Triclinic HfNb3AuIn from first principles

HfNb3AuIn was built from Nb4PdIn (Cmmm; itself a constructed crystal) by replacing 25% of the Nb by Hf in an ordered pattern, then replacing Pd by Au.

How was it computed?
The geometry is from r2SCAN (our DFT code, 500 eV cutoff). Values from the hybrid HSE06 (our DFT code) and PBEsol (our DFT code) follow a separate relaxation.

Computing times, on virtual CPUs of a shared AMD EPYC server
Method | k-points | One run
r2SCAN (our DFT code) | 6×6×4 | 2.1 min on 2 CPUs
PBEsol (our DFT code) | 6×6×4 | 2.4 min on 1 CPU
rMS-RPBEl (VASP) | 6×6×4 | not given
r2SCAN+SOC (our DFT code) | 6×6×4 | 3 min on 6 CPUs
HSE06 (our DFT code) | 6×6×4 | 2.7 min on 8 CPUs
HSE12s (our DFT code) | 6×6×4 | 3 min on 8 CPUs
One run is the wall time to compute the 12-atom cell from scratch, at fixed geometry with those k-points, plus any analysis of its bands, orbitals and charges, which differs between methods.

HSE06 tends to make a metal's bands too wide and its moments too large, so a GGA is often nearer to measurement. The density of states is a broadened average over interpolated bands, and can be 20% or more from the value at the Fermi level itself.

Where are the atoms?
The crystal is triclinic (P1). Its primitive cell in POSCAR format:
HfNb3AuIn
1.0
-3.6171 0.0016 4.4558
3.6111 -0.0029 4.451
1.8027 7.0356 -0.0023
Nb Hf Au In
6 2 2 2
Direct
0.6637 0.3296 0.6629
0.3398 0.6604 0.3362
0.829 0.1719 0.3378
0.8383 0.6685 0.3422
0.6698 0.8276 0.6568
0.159 0.3414 0.6615
0.1685 0.8364 0.6681
0.3315 0.163 0.3364
0.0029 0.0041 0.003
0.4981 0.4953 0.0005
0.9919 0.5057 0.9992
0.5074 0.996 0.9956

What is known of its stability?
At 0 K, r2SCAN finds no imaginary vibration at the zone centre.

What does the calculation predict?
Property | Method and value
Formation energy (eV/atom) | r2SCAN gives −0.164, HSE06 gives −0.152, PBEsol gives −0.145
Volume per atom (Å³) | r2SCAN gives 18.88, HSE06 gives 18.84, PBEsol gives 18.39
Bulk modulus (GPa) | PBEsol gives 156
Density of states within 0.4 eV of E_F (states/eV per atom) | r2SCAN gives 0.74, HSE06 gives 0.60, PBEsol gives 0.78
Shear modulus (GPa) | PBEsol gives 54
Debye temperature from elasticity (K) | PBEsol gives 274

It has no band gap in r2SCAN. It has none in HSE06 or HSE12s either.